Relaxed point defects in Ga2SeTe (R3m)

Each is one defect in a periodic cell, named by the atoms that it adds and removes. Nearby atoms may have rearranged, and its site needn't be the most stable one. Unless it was free, the lattice is the bulk crystal's, which may come from another functional.

One interstitial Ga atom (Ga25Se12Te12, charge -2, atomic moments summing to 0.6 μB), loosely relaxed in r2SCAN+rVV10:
49
Lattice="-7.8426 2.2639 -8.2103 -1.9606 -7.9238 -8.2103 -9.8032 1.132 8.2103" pbc="T T T"
Se -11.973 -4.407 -12.916
Ga -9.707 -5.681 -11.829
Te -9.808 -3.469 -9.743
Te -5.878 -3.328 -9.734
Te -3.884 -6.743 -9.632
Te -13.761 -3.391 -9.63
Te -7.865 0.063 -9.454
Ga -11.772 -4.582 -8.406
Ga -7.79 -4.516 -8.404
Ga -9.84 -1.211 -8.359
Ga -15.72 -4.541 -8.307
Ga -8.897 1.277 -7.071
Ga -11.764 -4.619 -5.976
Ga -7.863 -4.561 -5.962
Ga -15.664 -4.546 -5.89
Ga -4.045 -4.537 -5.897
Ga -9.943 -1.299 -5.923
Ga -5.847 -1.193 -5.939
Ga -13.794 -1.092 -5.887
Se -7.905 -0.129 -5.055
Se -7.893 -6.791 -4.875
Se -13.656 -3.428 -4.884
Se -15.69 0.019 -4.877
Se -9.84 -3.552 -4.824
Se -5.977 -3.387 -4.807
Se -2.066 -3.434 -4.828
Se -11.786 -0.069 -4.78
Se -3.923 -0.028 -4.791
Se -17.391 -3.301 -4.71
Te -11.783 -2.276 -1.461
Te -3.911 -2.303 -1.496
Te -7.764 -2.226 -1.539
Te -9.844 1.053 -1.47
Te -13.724 1.152 -1.488
Te -5.775 1.092 -1.416
Te -9.886 -5.713 -1.317
Ga -9.686 -3.338 -0.208
Ga -7.808 0.007 -0.15
Ga -13.772 -3.361 -0.119
Ga -5.863 -3.379 -0.111
Ga -3.733 -0.11 -0.064
Ga -15.663 0.01 -0.144
Ga -11.823 -0.037 -0.132
Ga -11.784 -5.59 0.711
Ga -10.452 -3.816 2.017
Ga -11.817 -0.056 2.292
Ga -7.836 -0.077 2.279
Ga -3.885 -0.058 2.349
Se -9.843 1.063 3.331

One interstitial Te atom (Ga24Se12Te13, charge +2), loosely relaxed in r2SCAN+rVV10:
49
Lattice="-7.8426 2.2639 -8.2103 -1.9606 -7.9238 -8.2103 -9.8032 1.132 8.2103" pbc="T T T"
Ga -9.846 -5.603 -14
Se -11.858 -4.403 -12.994
Se -7.909 -4.471 -12.866
Te -3.918 -6.8 -9.704
Te -9.877 -3.345 -9.682
Te -5.89 -3.363 -9.581
Te -7.896 0.043 -9.573
Te -13.674 -3.443 -8.638
Ga -7.928 -4.525 -8.419
Ga -9.793 -1.151 -8.226
Ga -15.923 -4.667 -8.066
Ga -11.417 -4.678 -8.058
Ga -13.697 -0.898 -7.911
Ga -3.789 -4.518 -6.052
Ga -8.046 -4.562 -6.01
Ga -5.885 -0.867 -5.948
Ga -9.814 -1.114 -5.776
Ga -11.672 -4.551 -5.643
Ga -15.764 -4.549 -5.65
Ga -13.73 -1.013 -5.53
Se -5.915 -3.316 -5.403
Se -7.919 -6.782 -4.847
Se -2.004 -3.367 -4.761
Se -13.716 -3.401 -4.695
Se -3.945 -0.036 -4.654
Se -7.847 0.058 -4.74
Se -9.729 -3.353 -4.62
Se -15.779 0.034 -4.572
Se -11.687 0.11 -4.62
Te -5.821 -4.678 -3.001
Te -11.658 -2.202 -1.457
Te -9.774 1.146 -1.365
Te -5.899 1.099 -1.421
Te -13.682 1.206 -1.439
Te -9.804 -5.665 -1.331
Te -7.743 -2.392 -1.35
Te -3.954 -2.258 -1.24
Ga -13.633 -3.396 -0.25
Ga -15.668 0.087 -0.158
Ga -11.826 -6.748 -0.052
Ga -7.835 -0.064 -0.095
Ga -11.768 0.031 -0.069
Ga -3.895 0.084 -0.079
Ga -9.793 -3.388 -0.032
Ga -9.807 -3.366 2.43
Ga -7.903 -0.076 2.385
Ga -11.788 0.03 2.379
Ga -3.954 0.032 2.359
Se -9.816 1.075 3.528

One interstitial Te atom (Ga24Se12Te13, charge +4), relaxed in r2SCAN+rVV10:
49
Lattice="-7.8426 2.2639 -8.2103 -1.9606 -7.9238 -8.2103 -9.8032 1.132 8.2103" pbc="T T T"
Ga -9.745 -5.653 -13.877
Se -11.751 -4.513 -12.865
Se -7.783 -4.466 -12.869
Te -13.731 -3.402 -9.604
Te -9.781 -3.351 -9.599
Te -5.896 -3.433 -9.615
Te -3.915 -6.823 -9.275
Te -7.807 -0.032 -9.325
Ga -15.697 -4.564 -8.327
Ga -11.738 -4.533 -8.321
Ga -7.858 -4.546 -8.256
Ga -13.921 -1.245 -8.186
Ga -19.471 -4.507 -8.072
Ga -9.774 -1.245 -8.059
Ga -15.695 -4.401 -5.869
Ga -11.757 -4.424 -5.863
Ga -7.903 -4.566 -5.814
Ga -4.016 -4.616 -5.804
Ga -5.961 -1.19 -5.783
Ga -9.791 -1.169 -5.652
Ga -13.702 -1.092 -5.737
Se -9.817 -3.453 -4.651
Se -13.721 -3.383 -4.748
Se -5.911 -3.441 -4.733
Se -15.696 0.02 -4.713
Se -7.912 -6.774 -4.646
Se -11.772 -0.006 -4.637
Se -7.8 -0.02 -4.633
Te -1.971 -1.143 -2.985
Te -11.749 -2.325 -1.542
Te -13.785 1.154 -1.532
Te -9.691 1.19 -1.522
Te -9.829 -5.679 -1.385
Te -7.844 -2.274 -1.416
Te -5.837 1.119 -1.391
Te -3.929 -2.27 -1.066
Ga -11.722 0.024 -0.454
Ga -9.819 -3.392 -0.11
Ga -13.669 -3.188 -0.058
Ga -7.836 0 -0.106
Ga -15.46 -0.12 -0.024
Ga -4.042 0.054 0.164
Ga -11.78 0.046 1.934
Ga -9.718 -3.412 2.341
Ga -7.769 -0.039 2.346
Ga -3.967 0.014 2.567
Se -11.808 -2.165 3.21
Se -13.664 1.142 3.238
Se -9.888 1.098 3.242

One interstitial Te atom (Ga24Se12Te13, charge -2), loosely relaxed in r2SCAN+rVV10:
49
Lattice="-7.8426 2.2639 -8.2103 -1.9606 -7.9238 -8.2103 -9.8032 1.132 8.2103" pbc="T T T"
Ga -9.955 -5.592 -13.96
Se -7.918 -4.474 -12.99
Se -11.894 -4.691 -12.774
Te -6.065 -3.267 -9.87
Te -3.92 -6.875 -9.77
Te -13.743 -3.382 -9.572
Te -9.808 -3.303 -9.564
Te -7.724 0.11 -9.393
Ga -11.75 -4.459 -8.259
Ga -9.776 -1.038 -8.255
Ga -2.014 -7.782 -8.161
Ga -15.689 -4.497 -8.209
Ga -7.778 -4.478 -8.228
Ga -5.818 -1.245 -8.166
Te -3.265 -3.843 -6.806
Ga -5.294 -5.295 -6.282
Ga -13.687 -1.145 -5.852
Ga -15.773 -4.545 -5.803
Ga -11.79 -4.453 -5.85
Ga -7.936 -4.475 -5.789
Ga -5.872 -1.34 -5.753
Ga -9.791 -1.071 -5.828
Se -13.789 -3.401 -4.76
Se -9.899 -3.319 -4.767
Se -15.55 0.038 -4.763
Se -7.818 0.028 -4.771
Se -3.906 -0.048 -4.808
Se -7.875 -6.778 -4.733
Se -11.783 -0.078 -4.705
Se -6.174 -3.402 -4.479
Te -11.411 -2.033 -1.799
Te -3.899 -2.181 -1.366
Te -9.73 1.221 -1.357
Te -7.802 -2.218 -1.263
Te -5.882 1.187 -1.331
Te -9.816 -5.555 -1.234
Te -13.675 1.109 -1.223
Ga -13.598 -3.212 -0.993
Ga -5.81 -3.375 -0.051
Ga -11.639 -0.052 0.016
Ga -7.834 0.057 0.003
Ga -3.898 0.167 0.028
Ga -9.892 -3.246 0.051
Ga -3.944 -0.085 2.443
Ga -7.842 0.049 2.416
Ga -9.84 -3.21 2.502
Ga -11.586 -0.022 2.488
Se -9.695 1.307 3.516
Se -11.24 -1.907 3.957

One interstitial Te atom (Ga24Se12Te13, charge -4), loosely relaxed in r2SCAN+rVV10:
49
Lattice="-7.8426 2.2639 -8.2103 -1.9606 -7.9238 -8.2103 -9.8032 1.132 8.2103" pbc="T T T"
Ga -9.917 -5.585 -14.146
Se -11.818 -4.547 -13.089
Te -7.92 -0.058 -9.69
Te -3.948 -6.785 -9.65
Te -9.851 -3.509 -9.563
Te -13.748 -3.484 -9.542
Te -5.888 -3.384 -9.526
Ga -15.689 -4.859 -8.356
Ga -9.863 -1.182 -8.378
Ga -11.795 -4.645 -8.216
Ga -7.839 -4.515 -8.213
Ga -3.702 -3.689 -6.045
Ga -9.937 -1.122 -5.959
Ga -15.872 -4.653 -5.919
Ga -13.825 -1.196 -5.868
Ga -6.051 -0.915 -5.891
Ga -11.75 -4.587 -5.805
Ga -7.79 -4.475 -5.823
Se -17.711 -3.299 -4.975
Se -13.826 -3.48 -4.853
Se -8.113 0.055 -4.863
Se -7.713 -6.766 -4.822
Se -9.802 -3.331 -4.802
Se -5.867 -3.217 -4.841
Se -11.87 -0.074 -4.824
Se -15.742 -0.039 -4.81
Se -1.905 -3.887 -4.453
Se -4.721 0.419 -4.353
Te -13.807 1.049 -1.758
Te -11.691 -2.332 -1.553
Te -9.734 -5.868 -1.51
Te -4.014 -2.335 -1.468
Te -7.866 -2.313 -1.409
Te -9.951 1.054 -1.315
Te -5.925 1.13 -1.247
Ga -9.85 -3.629 -0.214
Ga -5.942 -3.461 -0.072
Ga -13.611 -3.373 -0.103
Ga -3.912 -0.069 -0.109
Ga -15.614 0.119 -0.136
Ga -7.958 -0.062 -0.01
Ga -10.505 -0.922 0.621
Te -12.737 -0.037 1.536
Ga -9.9 -3.23 2.185
Ga -3.837 -0.037 2.312
Ga -7.817 0.016 2.395
Se -9.541 1.235 3.574
Ga -12.045 0.012 4.236
Ga -9.807 1.079 8.045

One interstitial Te atom (Ga24Se12Te13, charge +1, atomic moments summing to 0.6 μB), loosely relaxed in r2SCAN+rVV10:
49
Lattice="-7.8426 2.2639 -8.2103 -1.9606 -7.9238 -8.2103 -9.8032 1.132 8.2103" pbc="T T T"
Ga -9.812 -5.633 -14.061
Se -11.772 -4.465 -13.009
Se -7.911 -4.478 -12.861
Te -3.925 -6.816 -9.694
Te -9.881 -3.346 -9.674
Te -5.894 -3.382 -9.581
Te -7.903 0.016 -9.613
Te -13.693 -3.434 -8.618
Ga -7.933 -4.536 -8.405
Ga -9.801 -1.145 -8.226
Ga -15.947 -4.663 -8.066
Ga -11.43 -4.665 -8.051
Ga -8.035 -4.559 -5.995
Ga -3.78 -4.55 -6.031
Ga -5.887 -0.879 -5.953
Ga -9.804 -1.11 -5.787
Ga -15.776 -4.541 -5.657
Ga -11.663 -4.552 -5.641
Ga -13.725 -0.999 -5.572
Se -5.899 -3.326 -5.376
Se -7.899 -6.771 -4.818
Se -1.994 -3.368 -4.764
Se -13.719 -3.386 -4.722
Se -7.835 0.048 -4.736
Se -3.948 -0.03 -4.659
Se -9.727 -3.342 -4.618
Se -15.762 0.041 -4.584
Se -11.69 0.102 -4.629
Te -5.839 -4.722 -2.977
Te -9.786 -5.646 -1.369
Te -11.683 -2.209 -1.441
Te -5.912 1.095 -1.416
Te -13.69 1.196 -1.42
Te -9.792 1.174 -1.369
Te -7.794 -2.314 -1.338
Te -3.946 -2.245 -1.275
Ga -13.649 -3.415 -0.225
Ga -15.688 0.068 -0.156
Ga -11.785 -6.773 -0.088
Ga -11.762 0.032 -0.057
Ga -7.864 -0.026 -0.05
Ga -3.908 0.077 -0.062
Ga -9.798 -3.388 -0.023
Ga -5.871 -3.128 0.252
Ga -9.799 -3.372 2.425
Ga -11.783 0.035 2.384
Ga -7.898 -0.038 2.398
Ga -3.928 0.04 2.362
Se -9.826 1.089 3.558

One interstitial Te atom (Ga24Se12Te13, charge +3, atomic moments summing to 0.6 μB), relaxed in r2SCAN+rVV10:
49
Lattice="-7.8426 2.2639 -8.2103 -1.9606 -7.9238 -8.2103 -9.8032 1.132 8.2103" pbc="T T T"
Ga -9.739 -5.66 -13.884
Se -11.744 -4.51 -12.875
Se -7.793 -4.439 -12.883
Te -5.879 -3.467 -9.627
Te -13.726 -3.399 -9.623
Te -9.764 -3.359 -9.594
Te -7.758 -0.111 -9.295
Te -3.893 -6.873 -9.243
Ga -15.714 -4.53 -8.359
Ga -7.842 -4.557 -8.25
Ga -11.741 -4.519 -8.334
Ga -13.898 -1.243 -8.185
Ga -9.738 -1.263 -8.03
Ga -15.719 -4.359 -5.929
Ga -11.757 -4.414 -5.886
Ga -7.877 -4.552 -5.804
Ga -4.012 -4.596 -5.799
Ga -5.939 -1.207 -5.785
Ga -13.715 -1.093 -5.739
Ga -9.785 -1.168 -5.633
Se -13.737 -3.381 -4.766
Se -9.816 -3.457 -4.651
Se -5.896 -3.446 -4.685
Se -15.705 0.038 -4.724
Se -7.911 -6.769 -4.643
Se -11.778 -0.008 -4.628
Se -7.786 -0.027 -4.627
Te -2.001 -1.098 -2.99
Te -11.759 -2.323 -1.527
Te -13.808 1.146 -1.5
Te -9.695 1.193 -1.52
Te -9.868 -5.683 -1.418
Te -7.845 -2.278 -1.408
Te -5.813 1.102 -1.386
Te -3.903 -2.314 -1.021
Ga -11.731 0.034 -0.444
Ga -9.825 -3.408 -0.114
Ga -13.674 -3.225 -0.052
Ga -7.827 0.002 -0.114
Ga -15.482 -0.165 0.014
Ga -17.485 3.339 0.136
Ga -4.035 0.015 0.175
Ga -11.817 0.097 1.94
Ga -9.746 -3.382 2.336
Ga -7.776 -0.014 2.333
Ga -3.968 0.014 2.573
Se -11.82 -2.121 3.224
Se -9.886 1.138 3.203
Se -13.718 1.228 3.172

One interstitial Te atom (Ga24Se12Te13, charge -1, atomic moments summing to 0.6 μB), loosely relaxed in r2SCAN+rVV10:
49
Lattice="-7.8426 2.2639 -8.2103 -1.9606 -7.9238 -8.2103 -9.8032 1.132 8.2103" pbc="T T T"
Ga -9.938 -5.535 -13.966
Se -7.903 -4.445 -12.99
Se -11.921 -4.758 -12.661
Te -3.921 -6.954 -9.855
Te -6.06 -3.258 -9.862
Te -13.759 -3.39 -9.589
Te -9.783 -3.336 -9.56
Te -7.727 0.096 -9.393
Ga -11.766 -4.456 -8.26
Ga -7.773 -4.487 -8.25
Ga -9.772 -1.063 -8.255
Ga -2.034 -7.774 -8.175
Ga -15.705 -4.5 -8.21
Ga -5.816 -1.236 -8.165
Te -3.223 -4.019 -6.842
Ga -11.799 -4.444 -5.856
Ga -13.701 -1.13 -5.863
Ga -5.137 -5.173 -5.787
Ga -15.76 -4.528 -5.799
Ga -7.927 -4.477 -5.8
Ga -9.784 -1.063 -5.834
Ga -5.872 -1.265 -5.746
Se -9.883 -3.326 -4.78
Se -11.786 -0.024 -4.765
Se -3.91 -0.023 -4.779
Se -15.55 0.051 -4.763
Se -7.82 0.06 -4.78
Se -7.881 -6.77 -4.71
Se -13.775 -3.372 -4.75
Se -6.211 -3.345 -4.415
Te -11.468 -2.056 -1.806
Te -3.907 -2.213 -1.375
Te -5.876 1.176 -1.358
Te -7.803 -2.204 -1.312
Te -9.752 1.2 -1.336
Te -9.828 -5.551 -1.247
Te -13.682 1.113 -1.239
Ga -13.636 -3.304 -1.043
Ga -5.844 -3.391 -0.059
Ga -9.855 -3.238 0.012
Ga -11.663 -0.048 0.001
Ga -7.819 0.056 -0.004
Ga -3.891 0.085 -0.049
Ga -3.961 -0.03 2.399
Ga -7.828 0.056 2.406
Ga -9.816 -3.188 2.479
Ga -11.608 -0.021 2.475
Se -9.711 1.304 3.476
Se -11.239 -1.901 3.926

One interstitial Te atom (Ga24Se12Te13, charge -3, atomic moments summing to 0.6 μB), loosely relaxed in r2SCAN+rVV10:
49
Lattice="-7.8426 2.2639 -8.2103 -1.9606 -7.9238 -8.2103 -9.8032 1.132 8.2103" pbc="T T T"
Ga -9.934 -5.608 -14.112
Se -11.823 -4.545 -13.058
Te -3.962 -6.791 -9.649
Te -13.741 -3.484 -9.556
Te -7.93 -0.046 -9.649
Te -9.86 -3.505 -9.547
Te -5.899 -3.376 -9.545
Ga -15.669 -4.822 -8.326
Ga -9.877 -1.181 -8.347
Ga -11.805 -4.659 -8.214
Ga -7.839 -4.515 -8.223
Ga -3.718 -3.775 -6.036
Ga -15.829 -4.646 -5.899
Ga -13.812 -1.185 -5.874
Ga -9.933 -1.122 -5.933
Ga -6.045 -0.936 -5.87
Ga -11.757 -4.596 -5.798
Ga -7.789 -4.481 -5.832
Se -17.695 -3.34 -4.962
Se -7.742 -6.777 -4.843
Se -13.81 -3.465 -4.835
Se -9.793 -3.345 -4.807
Se -5.857 -3.235 -4.83
Se -15.755 -0.032 -4.832
Se -11.871 -0.05 -4.821
Se -8.09 0.039 -4.832
Se -1.908 -3.902 -4.443
Se -4.624 0.369 -4.369
Te -11.737 -2.356 -1.657
Te -13.851 1.099 -1.73
Te -4.007 -2.333 -1.46
Te -9.749 -5.803 -1.391
Te -7.847 -2.312 -1.442
Te -9.914 1.064 -1.403
Te -5.934 1.128 -1.265
Ga -9.858 -3.505 -0.203
Ga -5.936 -3.469 -0.078
Ga -13.631 -3.368 -0.134
Ga -3.924 -0.065 -0.106
Ga -15.628 0.11 -0.122
Ga -7.946 -0.065 -0.04
Ga -10.617 -0.874 0.365
Te -12.678 -0.051 1.565
Ga -9.917 -3.289 2.233
Ga -3.843 -0.022 2.314
Ga -7.849 0.022 2.383
Se -9.519 1.248 3.623
Ga -11.946 -0.018 4.224
Ga -9.839 1.087 8.088

One interstitial Se atom (Ga24Se13Te12, charge +2), relaxed in r2SCAN+rVV10:
49
Lattice="-7.8426 2.2639 -8.2103 -1.9606 -7.9238 -8.2103 -9.8032 1.132 8.2103" pbc="T T T"
Ga -9.805 -5.642 -13.994
Se -11.765 -4.49 -12.909
Se -7.861 -4.514 -12.868
Te -9.837 -3.343 -9.679
Te -3.898 -6.815 -9.614
Te -5.865 -3.387 -9.587
Te -7.85 0.022 -9.59
Te -13.711 -3.44 -9.196
Ga -7.894 -4.541 -8.431
Ga -15.83 -4.607 -8.151
Ga -11.524 -4.609 -8.173
Ga -9.75 -1.141 -8.221
Ga -13.597 -1.053 -7.996
Ga -8.076 -4.625 -6.028
Ga -3.756 -4.611 -5.926
Ga -5.871 -0.915 -5.913
Ga -9.785 -1.123 -5.793
Ga -15.717 -4.531 -5.73
Ga -11.759 -4.524 -5.742
Ga -13.674 -1.093 -5.605
Se -5.952 -3.408 -5.308
Se -7.858 -6.763 -4.766
Se -13.723 -3.423 -4.682
Se -9.793 -3.393 -4.705
Se -1.971 -3.382 -4.718
Se -15.707 0.018 -4.658
Se -7.818 0.01 -4.7
Se -3.915 -0.016 -4.684
Se -11.681 0.065 -4.641
Se -6.553 -3.913 -2.9
Te -5.843 1.093 -1.458
Te -9.809 -5.67 -1.357
Te -11.718 -2.24 -1.395
Te -9.773 1.13 -1.38
Te -13.683 1.16 -1.405
Te -3.89 -2.257 -1.271
Te -7.836 -2.286 -1.14
Ga -13.685 -3.414 -0.138
Ga -15.662 0.033 -0.129
Ga -9.894 -3.47 0.024
Ga -11.746 0.012 -0.046
Ga -3.887 0.039 -0.032
Ga -0.01 -0.007 -0.016
Ga -7.773 0.17 -0.009
Ga -11.774 0.005 2.384
Ga -7.841 -0.031 2.442
Ga -3.902 0.029 2.395
Ga -9.799 -3.403 2.457
Se -9.805 1.112 3.485

One interstitial Se atom (Ga24Se13Te12, charge -2), loosely relaxed in r2SCAN+rVV10:
49
Lattice="-7.8426 2.2639 -8.2103 -1.9606 -7.9238 -8.2103 -9.8032 1.132 8.2103" pbc="T T T"
Ga -9.928 -5.504 -14.173
Se -7.946 -4.494 -13.037
Se -11.794 -4.616 -12.723
Te -3.881 -6.857 -9.828
Te -7.802 -0.111 -9.578
Te -13.779 -3.397 -9.541
Te -9.912 -3.4 -9.544
Ga -7.711 -4.338 -8.324
Ga -5.898 -1.459 -8.284
Ga -9.823 -1.119 -8.276
Ga -15.737 -4.544 -8.24
Ga -11.823 -4.543 -8.226
Se -4.819 -4.238 -7.288
Ga -15.746 -4.491 -5.833
Ga -11.829 -4.498 -5.815
Ga -7.832 -4.36 -5.847
Ga -6.008 -1.216 -5.83
Ga -13.772 -1.067 -5.845
Ga -9.851 -1.074 -5.847
Ga -4.127 -4.457 -5.101
Se -7.847 -6.683 -4.819
Se -13.785 -3.348 -4.752
Se -4.014 0.007 -4.807
Se -15.716 0.072 -4.791
Se -11.811 0.084 -4.79
Se -7.9 0.071 -4.81
Se -9.898 -3.339 -4.748
Se -1.949 -3.332 -4.557
Se -6.169 -3.221 -4.302
Te -15.891 -2.199 -1.875
Te -11.785 -2.252 -1.524
Te -9.811 -5.664 -1.361
Te -7.841 -2.205 -1.318
Te -3.934 -2.188 -1.335
Te -13.777 1.08 -1.257
Te -9.869 1.116 -1.317
Te -5.893 1.219 -1.284
Ga -0.091 -0.094 -0.171
Ga -5.881 -3.362 -0.051
Ga -9.875 -3.334 -0.103
Ga -3.809 0.159 -0.09
Ga -11.797 -0.135 -0.035
Ga -7.858 0.055 -0.025
Ga -12.52 -4.166 0.411
Ga -9.96 -3.362 2.326
Ga -3.893 0.122 2.349
Ga -11.823 -0.02 2.399
Ga -7.871 0.062 2.376
Se -9.847 1.159 3.477

One interstitial Se atom (Ga24Se13Te12, charge -4), loosely relaxed in r2SCAN+rVV10:
49
Lattice="-7.8426 2.2639 -8.2103 -1.9606 -7.9238 -8.2103 -9.8032 1.132 8.2103" pbc="T T T"
Ga -9.814 -5.712 -14.069
Se -7.852 -4.572 -13.065
Se -11.753 -4.499 -13.019
Te -13.683 -3.429 -9.724
Te -9.765 -3.432 -9.592
Te -3.923 -6.771 -9.507
Te -7.795 -0.067 -9.513
Ga -15.661 -4.518 -8.4
Ga -11.77 -4.558 -8.316
Ga -4.059 -4.429 -8.272
Ga -9.704 -1.251 -8.166
Ga -8.766 -5.089 -7.735
Se -7.074 -3.973 -6.605
Ga -15.679 -4.463 -5.979
Ga -11.866 -4.399 -5.898
Ga -5.748 -1.28 -5.87
Ga -13.802 -1.076 -5.921
Ga -3.897 -4.413 -5.845
Ga -9.808 -1.243 -5.776
Se -13.831 -3.326 -4.851
Se -15.658 -0.043 -4.851
Se -11.766 0.021 -4.871
Se -7.775 -0.079 -4.829
Se -7.932 -7.083 -4.576
Se -10.177 -3.285 -4.565
Se -5.041 -2.978 -4.285
Ga -7.626 -4.395 -4.144
Te -15.544 -2.223 -1.682
Te -7.791 -2.393 -1.63
Te -9.851 -5.744 -1.487
Te -13.673 1.101 -1.392
Te -9.743 1.084 -1.418
Te -5.886 1.105 -1.431
Te -11.731 -2.293 -1.323
Te -3.779 -2.215 -1.187
Ga -9.698 -3.467 -0.175
Ga -5.853 -3.437 -0.155
Ga -7.793 -0.274 -0.075
Ga -15.592 -0.198 -0.104
Ga -11.701 -0.005 -0.094
Ga -3.98 0.112 0.016
Ga -7.714 1.042 1.951
Ga -9.589 -3.418 2.247
Ga -11.671 0.039 2.312
Ga -4.024 0.079 2.418
Se -11.524 -2.277 3.287
Se -13.602 1.271 3.333
Se -9.78 1.271 3.352
Ga -9.8 1.095 8.151

One interstitial Se atom (Ga24Se13Te12, charge -1, atomic moments summing to 0.6 μB), loosely relaxed in r2SCAN+rVV10:
49
Lattice="-7.8426 2.2639 -8.2103 -1.9606 -7.9238 -8.2103 -9.8032 1.132 8.2103" pbc="T T T"
Ga -9.9 -5.566 -14.067
Se -7.916 -4.501 -12.991
Se -11.78 -4.626 -12.661
Te -3.956 -6.916 -9.959
Te -6.128 -3.256 -10.026
Te -13.785 -3.398 -9.565
Te -9.902 -3.385 -9.542
Te -7.833 0.011 -9.482
Ga -15.734 -4.55 -8.252
Ga -7.746 -4.358 -8.326
Ga -5.926 -1.349 -8.293
Ga -9.847 -1.111 -8.255
Ga -11.832 -4.52 -8.227
Se -4.747 -4.308 -7.208
Ga -15.734 -4.499 -5.839
Ga -11.835 -4.5 -5.818
Ga -7.831 -4.41 -5.846
Ga -5.951 -1.238 -5.835
Ga -13.77 -1.086 -5.842
Ga -9.872 -1.087 -5.835
Ga -4.045 -4.478 -5.031
Se -7.841 -6.715 -4.797
Se -9.879 -3.359 -4.755
Se -7.883 0.048 -4.81
Se -3.994 0.008 -4.791
Se -15.735 0.059 -4.799
Se -11.824 0.077 -4.767
Se -13.792 -3.355 -4.733
Se -1.908 -3.334 -4.501
Se -6.126 -3.264 -4.316
Te -11.729 -2.221 -1.611
Te -9.814 -5.653 -1.389
Te -7.849 -2.222 -1.301
Te -3.956 -2.2 -1.343
Te -13.773 1.084 -1.29
Te -9.879 1.125 -1.317
Te -5.891 1.209 -1.308
Ga -11.867 -6.713 -0.1
Ga -9.876 -3.362 -0.09
Ga -3.831 0.129 -0.083
Ga -12.698 -4.091 -0.024
Ga -5.887 -3.383 -0.046
Ga -11.812 -0.123 -0.029
Ga -7.858 0.064 -0.036
Ga -9.915 -3.372 2.36
Ga -11.823 -0.037 2.408
Ga -7.863 0.064 2.363
Ga -3.875 0.113 2.37
Se -9.845 1.148 3.462

One interstitial Se atom (Ga24Se13Te12, charge -3, atomic moments summing to 0.6 μB), loosely relaxed in r2SCAN+rVV10:
49
Lattice="-7.8426 2.2639 -8.2103 -1.9606 -7.9238 -8.2103 -9.8032 1.132 8.2103" pbc="T T T"
Ga -9.79 -5.696 -14.035
Se -7.831 -4.552 -13.009
Se -11.742 -4.495 -13.003
Te -9.813 -3.419 -9.687
Te -13.718 -3.422 -9.644
Te -3.917 -6.772 -9.505
Te -7.787 -0.077 -9.475
Ga -11.747 -4.551 -8.325
Ga -15.674 -4.535 -8.32
Ga -4.059 -4.437 -8.269
Ga -9.712 -1.29 -8.18
Ga -7.868 2.211 -8.233
Ga -8.887 -5.149 -7.823
Se -7.153 -3.906 -6.868
Ga -15.665 -4.478 -5.902
Ga -11.82 -4.422 -5.891
Ga -13.786 -1.066 -5.87
Ga -3.882 -4.419 -5.832
Ga -9.784 -1.238 -5.777
Ga -5.707 -1.216 -5.838
Se -13.782 -3.332 -4.811
Se -7.764 -0.071 -4.804
Se -15.648 0.004 -4.816
Se -11.747 0.03 -4.835
Se -7.878 -6.96 -4.584
Ga -7.629 -4.356 -4.556
Se -10.108 -3.306 -4.528
Se -5.23 -3.082 -4.294
Te -15.503 -2.208 -1.705
Te -7.804 -2.423 -1.585
Te -5.859 1.111 -1.494
Te -9.86 -5.748 -1.4
Te -13.673 1.126 -1.384
Te -9.77 1.088 -1.433
Te -11.734 -2.299 -1.308
Te -3.787 -2.227 -1.199
Ga -7.768 -0.222 -0.201
Ga -9.727 -3.461 -0.113
Ga -5.839 -3.42 -0.102
Ga -15.571 -0.197 -0.087
Ga -11.72 -0.008 -0.09
Ga -3.979 0.102 -0.005
Ga -7.714 0.9 1.941
Ga -9.603 -3.393 2.307
Ga -11.672 0.036 2.319
Ga -3.975 0.075 2.406
Se -11.567 -2.257 3.337
Se -9.749 1.24 3.345
Se -13.583 1.237 3.416

Ga in place of one Te atom (Ga25Se12Te11, charge +1), loosely relaxed in r2SCAN+rVV10:
48
Lattice="-7.8426 2.2639 -8.2103 -1.9606 -7.9238 -8.2103 -9.8032 1.132 8.2103" pbc="T T T"
Ga -9.721 -5.584 -14.032
Se -11.739 -4.526 -12.969
Se -7.838 -4.534 -12.809
Te -13.747 -3.374 -9.561
Te -9.812 -3.387 -9.551
Te -5.843 -3.337 -9.577
Te -4.015 -6.785 -9.537
Te -7.874 0.03 -9.5
Ga -11.794 -4.55 -8.259
Ga -7.813 -4.508 -8.263
Ga -15.979 -4.029 -8.285
Ga -9.826 -1.16 -8.191
Ga -15.716 -4.483 -5.853
Ga -11.782 -4.537 -5.821
Ga -7.821 -4.517 -5.811
Ga -3.937 -4.508 -5.818
Ga -13.717 -1.134 -5.808
Ga -5.873 -1.142 -5.811
Ga -9.802 -1.135 -5.738
Se -1.94 -3.407 -4.762
Se -7.828 0.05 -4.763
Se -3.917 0.022 -4.767
Se -7.874 -6.77 -4.707
Se -9.811 -3.467 -4.677
Se -13.721 -3.397 -4.732
Se -5.879 -3.386 -4.687
Se -15.665 0.003 -4.698
Se -11.767 -0.013 -4.68
Ga -10.249 -5.665 -2.096
Te -7.835 -2.287 -1.361
Te -9.819 1.124 -1.403
Te -11.607 -2.48 -1.262
Te -3.892 -2.242 -1.317
Te -5.91 1.124 -1.337
Te -13.83 1.36 -1.297
Ga -11.699 -6.667 -0.122
Ga -11.768 0.021 -0.08
Ga -9.501 -3.851 -0.005
Ga -13.722 -3.391 -0.036
Ga -5.846 -3.377 -0.045
Ga -15.685 0.044 -0.029
Ga -7.884 -0.023 -0.037
Ga -3.973 -0.009 0.021
Ga -9.761 -3.449 2.425
Ga -11.786 -0.02 2.375
Ga -7.843 -0.02 2.4
Ga -3.926 -0.013 2.456
Se -9.801 1.126 3.481
